Relaxed structures from a DFT study of a Si dangling bond (backed by three Si, a model of the Pb1 centre) near the interface of SiO2 on Si(001) under 1.5% biaxial tension

They can include metastable forms and reference structures, such as a clean host or a free molecule. Learned potentials proposed many of the starting structures, and made any amorphous part.

A periodic cell (H5O69Si133, net moment 1 μB), relaxed in HSE06:
207
Lattice="11.0519 0 0 0 11.0519 0 0.5807 0.1501 29.684" pbc="T T T"
O 2.863 8.309 0.19
O 8.446 2.743 0.29
Si 1.705 7.207 0.629
Si 1.325 1.273 0.724
Si 4.472 4.181 0.658
Si 9.31 9.248 0.742
Si 3.987 9.441 0.653
Si 7.359 1.598 0.785
Si 7.6 7.502 0.79
Si 9.567 3.814 0.87
Si 2.887 5.507 1.863
Si 5.679 8.33 1.935
Si 8.453 5.597 1.977
Si 0.103 8.324 1.967
Si 2.867 11.061 1.987
Si 5.761 2.811 2.057
Si 8.43 11.01 2.077
Si 0.06 2.639 2.162
Si 4.294 1.399 3.31
Si 1.52 4.14 3.295
Si 4.305 6.873 3.256
Si 1.476 9.697 3.346
Si 7.084 4.226 3.386
Si 9.869 6.887 3.359
Si 6.958 9.711 3.38
Si 9.784 1.28 3.493
Si 2.904 8.273 4.611
Si 8.411 8.289 4.65
Si 5.626 0.038 4.723
Si 2.904 2.776 4.655
Si 8.425 2.775 4.716
Si 0.176 5.508 4.696
Si 5.648 5.55 4.696
Si 0.144 11.008 4.784
Si 1.527 1.395 6.036
Si 9.832 4.135 6.039
Si 4.274 4.154 6.024
Si 1.549 6.908 6.013
Si 7.041 6.927 6.028
Si 4.248 9.664 6.009
Si 7.025 1.412 6.051
Si 9.777 9.636 6.058
Si 0.144 2.758 7.392
Si 5.651 2.787 7.377
Si 2.908 5.535 7.38
Si 8.429 5.522 7.351
Si 5.649 8.308 7.365
Si 11.188 8.263 7.36
Si 2.886 11.049 7.364
Si 8.411 11.061 7.38
Si 4.266 1.394 8.689
Si 9.798 1.381 8.737
Si 1.527 4.142 8.72
Si 7.05 4.156 8.714
Si 4.285 6.923 8.731
Si 9.815 6.885 8.699
Si 1.496 9.667 8.702
Si 7.016 9.693 8.72
Si 11.19 5.51 10.049
Si 8.415 8.272 10.007
Si 5.627 11.095 10.044
Si 2.915 2.765 10.056
Si 8.41 2.773 10.079
Si 5.681 5.535 10.059
Si 2.881 8.31 10.061
Si 11.184 11.039 10.062
Si 1.539 1.373 11.388
Si 6.977 1.418 11.416
Si 4.306 4.15 11.402
Si 9.816 4.152 11.414
Si 1.52 6.883 11.39
Si 7.064 6.917 11.4
Si 9.773 9.636 11.358
Si 4.245 9.736 11.393
Si 8.338 11.001 12.648
Si 11.219 2.75 12.703
Si 2.946 5.534 12.734
Si 11.133 8.225 12.693
Si 5.652 8.343 12.656
Si 5.636 2.814 12.837
Si 8.442 5.537 12.773
Si 2.888 11.091 12.812
Si 9.747 1.328 13.884
Si 4.333 6.996 14.029
Si 1.454 9.589 13.994
Si 1.57 4.12 14.055
Si 6.98 9.665 14.068
Si 4.254 1.442 14.233
Si 7.06 4.221 14.17
Si 9.805 6.902 14.159
Si 11.028 10.924 15.216
Si 8.499 2.713 15.32
Si 11.266 5.483 15.402
Si 2.863 8.287 15.355
Si 8.36 8.31 15.443
Si 5.824 5.839 15.461
Si 5.671 11.064 15.481
Si 3.056 3.038 15.59
O 1.004 0.907 15.96
Si 10.234 3.717 16.521
Si 7.389 1.159 16.702
Si 4.262 4.706 16.678
Si 1.817 6.647 16.709
Si 4.109 9.745 16.69
Si 9.506 9.893 16.685
O 2.291 2.679 17.046
Si 7.017 7.21 17.045
Si 0.777 2.078 17.058
O 3.049 5.688 17.233
O 8.465 11.067 17.207
H 3.209 10.668 17.437
O 5.123 4.077 17.916
O 6.856 2.042 17.97
O 1.044 7.293 17.992
O 10.112 9.087 17.982
Si 5.505 8.648 18.172
O 11.347 1.302 18.387
Si 6.43 3.455 18.632
O 7.699 4.489 18.634
O 9.683 6.527 18.722
Si 10.738 7.776 18.716
Si 8.116 6.061 18.892
O 6.112 9.937 19.012
O 4.911 7.631 19.324
Si 11.118 1.245 19.976
O 5.958 3.15 20.132
O 11.155 8.259 20.202
O 9.528 1.186 20.336
O 4.85 0.774 20.538
O 7.837 6.316 20.486
Si 5.806 10.525 20.496
O 0.708 10.901 20.521
O 0.758 2.574 20.552
O 3.372 2.908 20.777
Si 4.709 7.782 20.928
Si 4.857 2.333 20.983
O 1.764 4.975 21.142
O 7.217 10.991 21.108
Si 11.098 9.563 21.16
O 3.187 7.333 21.252
O 5.054 9.328 21.311
Si 8.759 0.236 21.413
Si 1.921 3.351 21.354
O 9.535 9.871 21.459
O 5.687 6.822 21.777
Si 7.155 6.173 21.955
Si 2.452 6.13 22.05
O 7.068 4.624 22.443
O 5.356 2.534 22.511
O 0.808 9.241 22.54
O 8.855 0.97 22.836
O 1.697 2.894 22.881
O 3.592 5.333 22.874
O 1.406 6.759 23.104
O 7.927 7.011 23.11
Si 6.309 3.521 23.37
H 2.118 3.369 23.602
Si 0.722 8.105 23.683
O 10.246 7.777 24.022
O 7.318 2.579 24.213
Si 8.222 1.234 24.284
O 5.396 4.341 24.427
Si 4.025 5.181 24.408
Si 8.781 7.31 24.455
O 7.349 10.969 24.712
O 1.446 8.625 25.017
O 2.802 4.332 25.067
O 4.217 6.638 25.06
O 9.477 1.511 25.269
O 8.897 5.922 25.3
O 8.147 8.514 25.361
O 5.627 8.896 25.475
H 2.913 10.633 25.497
Si 7.049 9.678 25.664
O 0.824 2.746 25.893
Si 2.247 9.488 26.128
Si 4.706 7.731 26.152
Si 2.101 3.631 26.346
Si 10.379 2.276 26.364
O 9.589 3.664 26.72
Si 9.162 5.239 26.744
O 3.391 8.482 26.745
O 3.233 2.701 27.026
O 5.467 4.167 27.148
O 5.555 6.866 27.247
O 1.205 10.068 27.237
O 7.03 10.324 27.161
O 1.668 4.815 27.341
O 10.619 1.166 27.537
O 5.45 1.454 27.487
O 10.377 6.075 27.452
O 7.774 5.381 27.562
Si 4.682 2.86 27.724
Si 6.184 5.474 27.813
Si 6.253 0.234 28.212
Si 11.285 10.9 28.238
Si 0.621 5.578 28.299
O 10.169 9.885 28.857
O 1.444 6.775 29.012
H 7.895 7.398 29.042
O 5.209 10.349 29.028
O 7.331 0.95 29.178
O 4.49 3.188 29.299
H 2.48 2.346 29.428
O 11.107 4.503 29.352
O 5.91 5.397 29.415
O 1.048 0.323 29.546

A periodic cell (H5O69Si133, charge -1), relaxed in HSE06:
207
Lattice="11.0519 0 0 0 11.0519 0 0.5807 0.1501 29.684" pbc="T T T"
O 2.877 8.305 0.183
O 8.459 2.739 0.286
Si 1.719 7.203 0.628
Si 1.337 1.27 0.721
Si 4.486 4.181 0.654
Si 9.325 9.246 0.74
Si 4 9.438 0.651
Si 7.371 1.594 0.783
Si 7.614 7.498 0.789
Si 9.579 3.809 0.872
Si 2.901 5.504 1.862
Si 5.692 8.326 1.933
Si 8.467 5.593 1.978
Si 0.118 8.321 1.966
Si 2.878 11.057 1.984
Si 5.774 2.81 2.053
Si 8.443 11.006 2.075
Si 0.073 2.633 2.162
Si 4.307 1.395 3.308
Si 1.535 4.135 3.293
Si 4.321 6.869 3.256
Si 1.491 9.692 3.347
Si 7.098 4.221 3.387
Si 9.885 6.883 3.359
Si 6.973 9.707 3.38
Si 9.797 1.275 3.492
Si 2.921 8.268 4.612
Si 5.641 0.034 4.722
Si 2.919 2.771 4.655
Si 8.441 2.77 4.717
Si 0.193 5.503 4.695
Si 5.663 5.546 4.698
Si 8.427 8.285 4.651
Si 0.159 11.004 4.785
Si 1.542 1.391 6.038
Si 4.29 4.149 6.025
Si 9.851 4.129 6.04
Si 1.566 6.903 6.015
Si 7.058 6.922 6.03
Si 4.265 9.659 6.011
Si 7.041 1.406 6.053
Si 9.793 9.632 6.061
Si 8.449 5.516 7.35
Si 0.162 2.753 7.398
Si 5.667 2.782 7.379
Si 2.925 5.53 7.384
Si 0.153 8.258 7.362
Si 5.666 8.304 7.368
Si 2.902 11.045 7.365
Si 8.428 11.056 7.383
Si 4.282 1.389 8.691
Si 9.814 1.376 8.743
Si 1.546 4.139 8.728
Si 7.071 4.15 8.711
Si 4.304 6.918 8.736
Si 9.833 6.879 8.7
Si 1.514 9.663 8.704
Si 7.035 9.687 8.725
Si 8.435 8.265 10.011
Si 5.642 11.09 10.048
Si 2.937 2.761 10.063
Si 8.426 2.77 10.084
Si 5.706 5.529 10.059
Si 11.206 5.508 10.056
Si 2.898 8.306 10.065
Si 11.202 11.031 10.067
Si 1.554 1.371 11.389
Si 6.991 1.413 11.42
Si 4.34 4.144 11.405
Si 9.83 4.149 11.42
Si 1.54 6.881 11.397
Si 7.084 6.909 11.408
Si 9.793 9.623 11.365
Si 4.263 9.731 11.4
Si 8.358 10.998 12.643
Si 11.232 2.744 12.704
Si 2.971 5.522 12.725
Si 11.149 8.215 12.711
Si 5.671 8.337 12.664
Si 8.46 5.535 12.791
Si 2.904 11.091 12.814
Si 5.667 2.814 12.854
Si 9.735 1.344 13.88
Si 1.577 4.134 14.037
Si 4.349 6.985 14.03
Si 1.467 9.597 14.001
Si 7.002 9.665 14.069
Si 4.264 1.444 14.237
Si 7.111 4.195 14.203
Si 9.845 6.873 14.186
Si 11.037 10.956 15.204
Si 2.866 8.274 15.349
Si 8.624 2.763 15.375
Si 11.243 5.379 15.43
Si 8.391 8.31 15.442
Si 5.841 5.82 15.466
Si 5.698 11.077 15.479
Si 3.038 3.042 15.578
O 0.982 0.977 15.92
Si 7.426 1.205 16.679
Si 4.249 4.702 16.67
Si 1.787 6.621 16.674
Si 4.124 9.742 16.668
Si 9.522 9.919 16.68
Si 10.132 3.848 16.843
Si 0.707 2.163 17.019
O 2.258 2.716 17.022
Si 7.035 7.21 17.037
O 3.049 5.702 17.215
O 8.466 11.078 17.202
H 3.222 10.665 17.416
O 5.076 4.063 17.926
O 6.851 2.063 17.956
O 1.035 7.298 17.963
O 10.13 9.125 17.987
Si 5.513 8.643 18.156
O 11.376 1.28 18.348
Si 6.392 3.456 18.636
O 7.61 4.528 18.714
Si 10.75 7.804 18.706
O 9.671 6.59 18.77
Si 8.119 6.074 18.896
O 6.106 9.932 19.015
O 4.919 7.627 19.317
Si 11.11 1.256 19.922
O 5.914 3.114 20.132
O 11.202 8.289 20.189
O 9.518 1.179 20.298
O 0.721 2.591 20.528
O 7.844 6.357 20.5
Si 5.804 10.511 20.498
O 0.711 10.935 20.526
O 4.826 0.742 20.57
O 3.337 2.875 20.806
Si 4.714 7.769 20.916
Si 4.826 2.307 20.992
O 1.76 4.978 21.12
Si 11.113 9.586 21.145
O 7.214 10.988 21.108
O 3.188 7.332 21.242
Si 1.881 3.352 21.337
O 5.071 9.307 21.322
Si 8.763 0.237 21.383
O 9.544 9.875 21.445
O 5.671 6.798 21.781
Si 7.15 6.171 21.946
Si 2.445 6.13 22.029
O 7.071 4.615 22.429
O 5.338 2.526 22.518
O 0.809 9.261 22.538
O 8.86 0.975 22.812
O 1.625 2.927 22.874
O 3.575 5.328 22.866
O 1.398 6.764 23.083
O 7.903 7.002 23.127
Si 6.306 3.517 23.352
H 2.079 3.392 23.58
Si 0.718 8.11 23.661
O 10.241 7.78 24.002
O 7.318 2.576 24.201
Si 8.23 1.236 24.258
O 5.4 4.345 24.414
Si 4.028 5.182 24.391
Si 8.782 7.309 24.447
O 7.365 10.968 24.702
O 4.225 6.641 25.044
O 1.438 8.611 25.01
O 2.811 4.336 25.068
O 9.484 1.517 25.249
O 8.915 5.925 25.299
O 8.156 8.512 25.364
O 5.635 8.9 25.469
H 2.907 10.623 25.472
Si 7.06 9.681 25.654
O 0.833 2.743 25.89
Si 4.713 7.73 26.136
Si 2.245 9.479 26.109
Si 10.385 2.273 26.349
Si 2.111 3.629 26.34
O 9.599 3.662 26.715
Si 9.173 5.237 26.74
O 3.396 8.48 26.729
O 3.243 2.699 27.021
O 5.478 4.163 27.139
O 5.561 6.864 27.233
O 1.212 10.063 27.225
O 7.04 10.326 27.153
O 1.676 4.81 27.34
O 10.621 1.157 27.519
O 5.458 1.452 27.483
O 10.386 6.071 27.456
O 7.783 5.379 27.555
Si 4.692 2.859 27.718
Si 6.192 5.473 27.803
Si 6.264 0.232 28.208
Si 11.293 10.897 28.227
Si 0.632 5.573 28.3
O 10.182 9.883 28.852
O 1.457 6.771 29.01
H 7.911 7.395 29.041
O 5.223 10.345 29.023
O 7.342 0.95 29.172
O 4.503 3.19 29.293
H 2.495 2.348 29.431
O 11.12 4.498 29.353
O 5.918 5.398 29.404
O 1.062 0.329 29.527

A periodic cell (H11O138Si266, charge +1), relaxed in HSE06:
415
Lattice="11.0519 11.0519 0 -11.0519 11.0519 0 0.5807 0.1501 29.684" pbc="T T T"
O -8.194 8.313 0.191
O 2.863 8.31 0.19
O -2.602 2.739 0.291
O -2.606 13.794 0.295
Si 1.704 7.207 0.628
Si 3.988 9.44 0.649
Si 1.7 18.262 0.628
Si -1.746 9.248 0.74
Si -7.069 9.444 0.653
Si -9.729 12.324 0.724
Si 1.324 12.321 0.719
Si -6.581 15.234 0.657
Si 4.474 15.231 0.658
Si -1.744 20.301 0.742
Si -3.458 7.497 0.788
Si -3.694 12.649 0.788
Si 7.361 12.647 0.782
Si -3.456 18.549 0.791
Si -1.482 3.812 0.869
Si -1.485 14.867 0.871
Si 2.885 5.508 1.865
Si -5.376 8.328 1.934
Si 5.677 8.327 1.937
Si 2.887 16.56 1.861
Si -2.602 5.594 1.976
Si 0.098 8.326 1.966
Si -8.188 11.061 1.991
Si 2.868 11.061 1.985
Si -2.604 16.646 1.982
Si 0.098 19.379 1.97
Si -2.62 11.008 2.079
Si 8.432 11.008 2.08
Si -5.294 13.86 2.057
Si 5.761 13.857 2.055
Si 0.065 2.641 2.165
Si 0.066 13.692 2.159
Si 1.519 4.141 3.297
Si -6.749 6.872 3.253
Si 4.303 6.872 3.256
Si -9.579 9.698 3.346
Si 1.475 9.698 3.34
Si -6.76 12.449 3.31
Si 4.294 12.448 3.307
Si 1.521 15.192 3.291
Si -3.973 4.224 3.382
Si -1.185 6.885 3.354
Si -4.096 9.71 3.378
Si 6.957 9.711 3.379
Si -3.974 15.276 3.386
Si -1.184 17.937 3.358
Si -1.265 12.334 3.488
Si 9.786 12.334 3.491
Si -8.149 8.272 4.612
Si -2.643 8.286 4.649
Si 2.901 8.273 4.611
Si -2.63 2.776 4.715
Si -5.406 5.55 4.694
Si 0.171 5.508 4.697
Si -5.427 11.088 4.723
Si 5.625 11.089 4.722
Si -8.15 13.825 4.658
Si -2.628 13.825 4.714
Si 2.904 13.826 4.653
Si -5.407 16.601 4.698
Si 0.176 16.558 4.694
Si -2.642 19.339 4.65
Si 0.144 11.007 4.781
Si 0.143 22.059 4.785
Si -1.226 4.135 6.04
Si -4.014 6.924 6.027
Si 1.546 6.905 6.01
Si -6.805 9.662 6.008
Si 4.246 9.664 6.006
Si -9.527 12.444 6.036
Si 1.527 12.444 6.031
Si -4.027 12.46 6.048
Si 7.024 12.463 6.048
Si -6.779 15.205 6.023
Si -1.22 15.184 6.035
Si 4.275 15.205 6.02
Si -4.013 17.978 6.026
Si 1.548 17.956 6.011
Si -1.275 9.634 6.054
Si -1.276 20.687 6.057
Si -2.623 16.572 7.348
Si 0.14 2.757 7.389
Si -2.631 5.522 7.359
Si 2.905 5.533 7.38
Si -5.405 8.305 7.367
Si 0.133 8.259 7.359
Si 5.646 8.309 7.363
Si -8.166 11.045 7.367
Si 2.885 11.048 7.365
Si -2.642 11.056 7.379
Si 8.41 11.06 7.378
Si -5.401 13.835 7.376
Si 0.144 13.805 7.389
Si 5.65 13.838 7.377
Si 2.908 16.584 7.38
Si 0.136 19.312 7.358
Si 1.524 4.139 8.715
Si -1.239 6.883 8.702
Si 4.283 6.923 8.725
Si -4.035 9.687 8.72
Si 1.497 9.661 8.697
Si 7.013 9.694 8.714
Si -6.784 12.442 8.689
Si -1.252 12.427 8.732
Si 4.268 12.445 8.686
Si 9.795 12.434 8.733
Si -4.003 15.206 8.708
Si 1.528 15.189 8.715
Si 7.04 15.205 8.723
Si -1.241 17.936 8.695
Si 4.283 17.971 8.732
Si 1.494 20.714 8.701
Si -2.641 8.268 10.015
Si 8.413 8.276 10.003
Si -5.424 11.089 10.048
Si 5.627 11.096 10.046
Si 0.137 16.557 10.042
Si 0.136 5.504 10.05
Si 5.679 5.535 10.053
Si 2.879 8.306 10.061
Si 0.131 11.029 10.059
Si 11.184 11.041 10.057
Si -8.14 13.812 10.052
Si -2.642 13.819 10.072
Si 2.916 13.813 10.057
Si 8.409 13.824 10.083
Si 5.667 16.585 10.077
Si 2.881 19.358 10.063
Si 9.765 9.649 11.35
Si -1.234 4.145 11.416
Si 4.3 4.15 11.388
Si -3.987 6.905 11.407
Si 1.52 6.875 11.387
Si 7.056 6.923 11.388
Si -1.272 9.628 11.366
Si -6.807 9.729 11.394
Si 4.246 9.732 11.386
Si -9.511 12.418 11.384
Si 1.55 12.407 11.376
Si -4.07 12.468 11.414
Si 6.974 12.473 11.417
Si -1.243 15.204 11.403
Si 4.289 15.191 11.427
Si 1.507 17.933 11.386
Si 0.175 2.741 12.704
Si 2.948 5.526 12.735
Si 0.08 8.207 12.7
Si -5.405 8.33 12.657
Si 5.649 8.345 12.66
Si -2.717 10.993 12.656
Si 8.338 11.011 12.655
Si 0.163 13.782 12.674
Si 0.078 19.291 12.676
Si -2.606 5.525 12.782
Si -8.163 11.084 12.81
Si 2.892 11.079 12.813
Si -5.425 13.864 12.82
Si -2.618 16.592 12.756
Si 2.919 16.592 12.758
Si 5.641 13.866 12.855
Si -1.262 12.351 13.884
Si 9.751 12.382 13.892
Si 4.328 6.995 14.026
Si 1.47 9.564 13.987
Si 4.332 18.04 14.046
Si 1.452 20.637 13.989
Si 1.588 4.107 14.052
Si -4.069 9.647 14.071
Si 6.974 9.677 14.067
Si 1.544 15.117 14.079
Si -4.021 15.294 14.14
Si -1.281 17.991 14.126
Si -1.236 6.875 14.171
Si -6.792 12.49 14.222
Si 4.26 12.478 14.233
Si 7.076 15.262 14.191
Si 0 10.881 15.227
Si 11.036 10.921 15.216
Si -2.608 13.75 15.269
Si 8.525 13.755 15.348
Si 0.232 5.446 15.412
Si -2.694 8.287 15.446
Si 2.865 8.273 15.374
Si 0.211 16.635 15.391
Si 2.876 19.358 15.359
Si -5.222 5.834 15.477
Si 5.821 5.853 15.466
Si 8.352 8.332 15.452
Si -5.378 11.056 15.472
Si 5.675 11.064 15.503
Si 3.083 3.027 15.591
Si 3.076 14.07 15.599
O 1.046 0.896 15.923
O 1.051 11.871 16.014
Si -0.686 14.674 16.145
Si -0.776 3.684 16.59
Si 4.277 4.704 16.686
Si 1.818 6.624 16.72
Si 4.114 9.738 16.699
Si -6.942 9.765 16.707
Si -1.543 9.866 16.678
Si 9.514 9.904 16.699
Si -3.66 12.179 16.708
Si 7.395 12.217 16.724
Si 4.266 15.754 16.686
Si 1.855 17.73 16.73
Si 7.025 7.213 17.049
Si 0.832 2.038 17.052
O 2.348 2.634 17.051
Si -4.048 7.221 17.058
Si 0.831 13.079 17.053
O 2.321 13.705 17.07
O 3.055 5.672 17.245
O -2.566 11.059 17.198
O 8.47 11.07 17.228
O 3.043 16.728 17.239
H -7.846 10.698 17.433
H 3.215 10.656 17.454
H -1.194 4.079 17.95
O -5.892 15.132 17.91
O 5.087 15.096 17.926
O 1.031 7.26 17.998
O -0.921 9.085 17.975
O -4.168 13.093 17.952
O 6.865 13.108 17.986
O 1.051 18.349 17.996
O -0.937 20.133 17.986
Si 5.513 8.649 18.181
Si -5.552 8.661 18.188
O 0.337 1.254 18.373
O 0.195 12.483 18.391
Si -4.584 14.509 18.621
O -3.293 15.524 18.585
O -3.422 4.53 18.669
O -1.401 6.548 18.739
Si -0.318 7.77 18.722
Si 6.403 14.507 18.657
O -1.348 17.562 18.705
Si -0.31 18.829 18.726
Si -2.97 6.09 18.921
Si -2.918 17.104 18.884
O -4.937 9.949 19.021
O 6.114 9.944 19.01
O -6.149 7.643 19.334
O 4.928 7.627 19.327
Si 0.105 1.234 19.968
Si 0.019 12.335 19.992
O -5.042 14.208 20.123
O 5.928 14.193 20.149
O 0.107 8.269 20.198
O 0.102 19.307 20.21
O 9.568 12.244 20.334
O -1.565 12.266 20.353
O 0.809 2.572 20.508
O -3.235 6.354 20.51
Si -5.264 10.543 20.502
Si 5.824 10.526 20.503
O -10.316 10.891 20.527
O 0.671 10.921 20.467
O -6.204 11.855 20.511
O -3.205 17.338 20.475
O 4.849 11.811 20.562
O 0.732 13.641 20.583
O -7.64 14.02 20.74
O 3.347 13.929 20.796
Si -6.362 7.8 20.941
Si 4.728 7.776 20.934
Si -6.172 13.413 20.966
Si 4.838 13.371 21.009
O 1.764 4.991 21.135
Si 0.032 9.582 21.142
O -3.86 10.998 21.135
O 7.242 11.009 21.082
O 3.202 7.344 21.249
O 1.765 16.025 21.155
Si 0.06 20.614 21.172
Si 1.95 3.369 21.327
O 5.096 9.317 21.32
O -6.038 9.356 21.305
O 3.171 18.387 21.253
O -1.533 9.881 21.431
Si -2.316 11.294 21.429
Si 8.781 11.303 21.409
Si 1.91 14.403 21.383
O 9.551 9.882 21.462
O 5.702 6.802 21.77
O -5.379 6.859 21.802
Si 2.45 6.148 22.046
Si -3.917 6.196 21.98
Si -3.88 17.213 21.954
Si 2.45 17.182 22.064
O -4.013 4.641 22.445
O 0.795 9.28 22.523
O -5.684 13.595 22.496
O 5.341 13.587 22.531
O -3.963 15.669 22.451
O 0.82 20.286 22.547
O 1.737 2.881 22.845
O 8.86 12.037 22.831
O 3.582 5.346 22.875
O -2.197 12.012 22.855
O 1.685 13.952 22.907
O 3.597 16.388 22.88
O 1.399 6.794 23.082
O -3.136 7.022 23.132
O 1.407 17.808 23.121
O -3.103 18.064 23.093
Si -4.738 14.574 23.375
Si 6.299 14.581 23.38
H 2.134 3.358 23.578
H 2.101 14.428 23.631
Si 0.717 8.138 23.668
Si 0.728 19.157 23.699
O -0.81 7.806 24.009
O -0.801 18.836 24.033
O -3.741 13.625 24.223
O 7.322 13.641 24.208
Si -2.835 12.282 24.302
Si 8.221 12.293 24.281
Si 4.02 5.185 24.407
O -5.66 15.397 24.418
O 5.39 15.395 24.443
Si 4.02 16.235 24.419
Si -2.264 7.323 24.466
Si -2.269 18.366 24.453
O -3.708 10.966 24.723
O 7.345 10.975 24.701
O 1.447 8.659 24.997
O 1.453 19.681 25.028
O 2.798 4.33 25.059
O 4.215 6.64 25.062
O 2.792 15.387 25.069
O 4.209 17.693 25.07
O -2.133 5.931 25.301
O 8.138 8.518 25.347
O -1.581 12.562 25.283
O 9.472 12.565 25.27
O -2.161 16.978 25.298
O -2.898 8.518 25.382
O -5.423 8.891 25.482
O 5.619 8.903 25.473
H -8.134 10.639 25.509
H 2.92 10.653 25.511
Si -4.004 9.676 25.678
Si 7.043 9.685 25.655
O 0.822 2.743 25.885
O 0.817 13.801 25.902
Si -8.8 9.494 26.14
Si 2.245 9.504 26.125
Si -6.348 7.731 26.162
Si 4.699 7.737 26.152
Si 2.098 3.63 26.34
Si -0.673 2.278 26.363
Si -0.678 13.333 26.375
Si 2.096 14.685 26.352
O -1.459 3.667 26.721
Si -1.884 5.242 26.746
O 3.381 8.486 26.74
O -1.47 14.721 26.725
Si -1.896 16.297 26.745
O -7.658 8.487 26.758
O -7.821 13.754 27.021
O 3.231 13.756 27.026
O -5.592 15.226 27.145
O 1.198 10.075 27.235
O -4.026 10.323 27.173
O 7.03 10.33 27.153
O 5.467 15.218 27.152
O 1.208 21.124 27.248
O 1.663 4.815 27.333
O -5.5 6.865 27.256
O 5.547 6.875 27.251
O 1.666 15.871 27.347
O -0.679 17.134 27.448
O -0.433 1.168 27.537
O -0.676 6.08 27.462
O -5.602 12.513 27.488
O 5.446 12.507 27.491
O -3.278 5.383 27.554
O -0.437 12.225 27.55
O -3.284 16.442 27.561
Si -6.374 13.918 27.721
Si 4.679 13.913 27.727
Si -4.874 16.533 27.813
Si 6.186 16.524 27.816
Si 0.227 10.901 28.241
Si 11.281 10.902 28.242
Si -4.805 11.291 28.217
Si 6.253 11.286 28.209
Si 0.624 5.577 28.299
Si 0.616 16.637 28.298
O -0.889 9.883 28.855
O 10.164 9.885 28.857
O 1.452 6.771 29.011
H -3.165 7.393 29.041
O 5.213 10.344 29.025
O -5.853 10.358 29.032
O 1.439 17.834 29.013
H -3.163 18.444 29.045
O -3.726 12.005 29.183
O 7.331 12 29.176
O -6.57 14.246 29.297
O 4.482 14.242 29.302
H 2.479 2.339 29.423
O 0.061 4.502 29.354
H 2.474 13.387 29.414
O 0.046 15.565 29.353
O 5.919 16.443 29.419
O -5.145 16.451 29.415
O -10.017 11.376 29.558
O 1.041 11.366 29.555
